Relaxed structures: P63/mmc Mg(0001) on P63mc MoN(10-11)

10 cells of Mg(0001) on 2 of MoN(10-11), with [14-50] along [11-2-3]; the film is strained by +4.9% and −4.0% in the plane and −0.4% along its normal. The learned potential PET-MAD placed the film on the substrate, for up to three pairs of terminations. DFT then relaxed up to 6 Å on each side of the interface, with the rest of the substrate held and the rest of the film rigid, and the same atoms of each slab alone.

The interface (Mg50Mo64N64), relaxed in r2SCAN+rVV10:
178
Lattice="-2.8667 7.512 0 -8.6 -7.512 0 0 0 40.32" pbc="T T F"
N -10.038 -0.766 7.258
N -7.167 -0.763 7.256
N -4.305 -0.766 7.258
N -1.433 -0.763 7.256
Mo -7.174 -6.101 7.688
Mo -8.6 -2.191 7.7
Mo -5.739 -2.181 7.687
Mo -2.866 -2.191 7.7
Mo -7.161 1.41 7.692
Mo -4.308 1.411 7.688
Mo -1.427 1.41 7.692
Mo -2.873 5.331 7.687
N -7.165 -3.945 7.753
N -7.168 3.567 7.751
N -4.298 3.567 7.753
N -1.434 3.567 7.751
N -8.597 -6.669 9.141
N -5.731 0.843 9.141
N -8.605 0.864 9.122
N -2.871 0.864 9.122
Mo -8.605 -4.544 9.195
Mo -5.729 -4.538 9.201
Mo -5.738 2.968 9.195
Mo -2.862 2.974 9.201
Mo -9.997 -0.802 9.371
Mo -7.202 -0.802 9.37
Mo -4.264 -0.802 9.371
Mo -1.469 -0.802 9.37
N -5.733 -2.365 9.707
N -2.866 5.147 9.707
N -8.601 -2.407 9.763
N -2.868 -2.407 9.763
N -7.171 -4.847 10.878
N -7.169 2.624 10.888
N -1.436 2.624 10.888
N -4.304 2.665 10.878
Mo -8.652 1.056 11.334
Mo -2.919 1.056 11.334
Mo -8.566 -6.44 11.353
Mo -10.116 -2.747 11.366
Mo -7.089 -2.73 11.368
Mo -4.382 -2.747 11.366
Mo -5.699 1.072 11.353
Mo -4.222 4.782 11.368
N -10.037 -0.599 11.561
N -7.167 -0.562 11.553
N -4.304 -0.599 11.561
N -1.434 -0.562 11.553
N -8.6 -3.282 12.779
N -5.733 4.23 12.779
N -5.733 -3.416 12.895
N -2.867 4.096 12.895
Mo -5.733 -1.248 13.013
Mo -2.867 6.264 13.013
Mo -7.282 -4.959 13.063
Mo -8.6 -1.186 13.136
Mo -2.867 -1.186 13.136
Mo -7.051 2.552 13.063
Mo -4.416 2.552 13.063
Mo -1.318 2.552 13.063
N -8.6 1.019 13.398
N -2.867 1.019 13.398
N -8.6 -6.625 13.516
N -5.733 0.887 13.516
N -10.032 -1.643 14.64
N -7.168 -1.643 14.64
N -4.299 -1.643 14.64
N -4.301 5.869 14.64
Mo -8.6 -3.301 14.999
Mo -9.918 0.526 15.026
Mo -7.282 0.526 15.026
Mo -4.184 0.526 15.026
Mo -1.549 0.526 15.026
Mo -5.733 4.211 14.999
Mo -5.733 -3.186 15.076
Mo -2.867 4.326 15.076
N -7.168 -4.851 15.263
N -7.165 2.661 15.263
N -4.301 2.661 15.263
N -1.432 2.661 15.263
N -2.864 7.449 16.503
N -8.598 -0.14 16.597
N -5.732 -0.061 16.553
N -2.866 -0.139 16.612
Mo -8.585 -5.478 16.737
Mo -8.61 2.029 16.726
Mo -2.878 2.032 16.728
Mo -10.112 -1.726 16.773
Mo -7.072 -1.72 16.777
Mo -4.385 -1.732 16.768
Mo -5.721 2.035 16.753
Mo -4.198 5.789 16.77
N -8.594 -3.274 17.185
N -5.731 -3.342 17.241
N -5.728 4.248 17.183
N -2.86 4.17 17.236
N -7.174 -5.813 18.301
N -7.16 1.703 18.316
N -4.305 1.687 18.339
N -1.425 1.695 18.303
Mo -8.607 -7.411 18.729
Mo -8.596 0.127 18.772
Mo -5.741 0.133 18.801
Mo -2.859 0.153 18.792
Mo -4.315 3.874 18.836
Mo -9.979 -3.634 18.855
Mo -7.198 -3.629 18.857
Mo -4.278 -3.628 18.855
N -4.287 6.004 18.948
N -10.024 -1.518 18.98
N -7.18 -1.508 18.984
N -4.327 -1.489 18.956
N -5.714 -4.241 20.313
N -5.711 3.267 20.331
N -2.861 3.277 20.266
Mo -7.171 -5.977 20.39
N -8.586 -4.268 20.359
Mo -2.859 -2.121 20.379
Mo -7.194 1.541 20.433
Mo -1.433 1.55 20.419
Mo -8.62 -2.122 20.507
Mo -5.754 -2.12 20.454
Mo -4.273 1.571 20.458
Mo -2.852 5.371 20.45
N -8.597 -7.412 20.828
N -8.601 0.089 20.859
N -2.849 0.074 20.934
N -5.716 0.129 20.956
Mg -5.176 -4.038 22.479
Mg -4.161 -0.923 22.501
Mg -1.169 -0.522 22.461
Mg -4.775 4.009 22.53
Mg -8.368 -4.561 22.574
Mg -9.089 0.474 22.838
Mg -10.272 -2.41 23.021
Mg -7.105 -1.783 22.971
Mg -5.957 1.244 22.997
Mg -2.734 1.991 23.021
Mg -3.743 -2.932 25.242
Mg -8.114 -6.706 25.257
Mg -6.895 -3.701 25.384
Mg -5.711 -0.651 25.446
Mg -2.637 0.039 25.363
Mg -3.481 5.337 25.418
Mg -8.858 -1.358 25.501
Mg -7.726 1.621 25.453
Mg -4.562 2.388 25.479
Mg -1.4 3.148 25.476
Mg -8.25 -4.822 28.033
Mg -5.096 -4.07 28.033
Mg -10.256 -2.568 28.033
Mg -7.103 -1.817 28.033
Mg -3.95 -1.066 28.033
Mg -0.796 -0.314 28.033
Mg -9.11 0.437 28.033
Mg -5.956 1.188 28.033
Mg -2.803 1.939 28.033
Mg -4.81 4.193 28.033
Mg -8.03 -6.659 30.617
Mg -6.883 -3.654 30.617
Mg -3.73 -2.903 30.617
Mg -8.89 -1.4 30.617
Mg -5.737 -0.649 30.617
Mg -2.583 0.102 30.617
Mg -7.743 1.604 30.617
Mg -4.59 2.356 30.617
Mg -1.437 3.107 30.617
Mg -3.443 5.36 30.617
Mg -8.25 -4.821 33.221
Mg -5.097 -4.069 33.221
Mg -10.257 -2.567 33.221
Mg -7.103 -1.816 33.221
Mg -3.95 -1.065 33.221
Mg -0.797 -0.314 33.221
Mg -9.11 0.438 33.221
Mg -5.957 1.189 33.221
Mg -2.803 1.94 33.221
Mg -4.81 4.194 33.221

The strained slab of P63/mmc Mg(0001) alone (Mg50), relaxed in r2SCAN+rVV10:
50
Lattice="-2.8667 7.512 0 -8.6 -7.512 0 0 0 24" pbc="T T F"
Mg -8.329 -4.833 6.758
Mg -5.173 -4.08 6.762
Mg -10.333 -2.578 6.759
Mg -7.182 -1.828 6.757
Mg -4.028 -1.077 6.76
Mg -0.873 -0.325 6.759
Mg -9.186 0.427 6.762
Mg -6.033 1.178 6.759
Mg -2.88 1.929 6.761
Mg -4.887 4.183 6.76
Mg -8.092 -6.667 9.396
Mg -6.946 -3.664 9.394
Mg -3.791 -2.912 9.399
Mg -8.953 -1.41 9.397
Mg -5.8 -0.661 9.395
Mg -2.645 0.092 9.396
Mg -7.806 1.594 9.398
Mg -4.653 2.345 9.396
Mg -1.499 3.097 9.398
Mg -3.505 5.351 9.395
Mg -8.309 -4.831 11.999
Mg -5.156 -4.08 11.999
Mg -10.316 -2.577 11.999
Mg -7.163 -1.826 11.999
Mg -4.009 -1.075 11.999
Mg -0.856 -0.324 11.999
Mg -9.169 0.427 11.999
Mg -6.016 1.179 11.999
Mg -2.863 1.93 11.999
Mg -4.869 4.183 11.999
Mg -8.09 -6.668 14.584
Mg -6.943 -3.663 14.584
Mg -3.79 -2.912 14.584
Mg -8.95 -1.41 14.584
Mg -5.796 -0.659 14.584
Mg -2.643 0.093 14.584
Mg -7.803 1.595 14.584
Mg -4.65 2.346 14.584
Mg -1.497 3.097 14.584
Mg -3.503 5.351 14.584
Mg -8.31 -4.83 17.187
Mg -5.156 -4.079 17.187
Mg -10.316 -2.576 17.187
Mg -7.163 -1.825 17.187
Mg -4.01 -1.074 17.187
Mg -0.856 -0.323 17.187
Mg -9.17 0.428 17.187
Mg -6.016 1.179 17.187
Mg -2.863 1.931 17.187
Mg -4.87 4.184 17.187
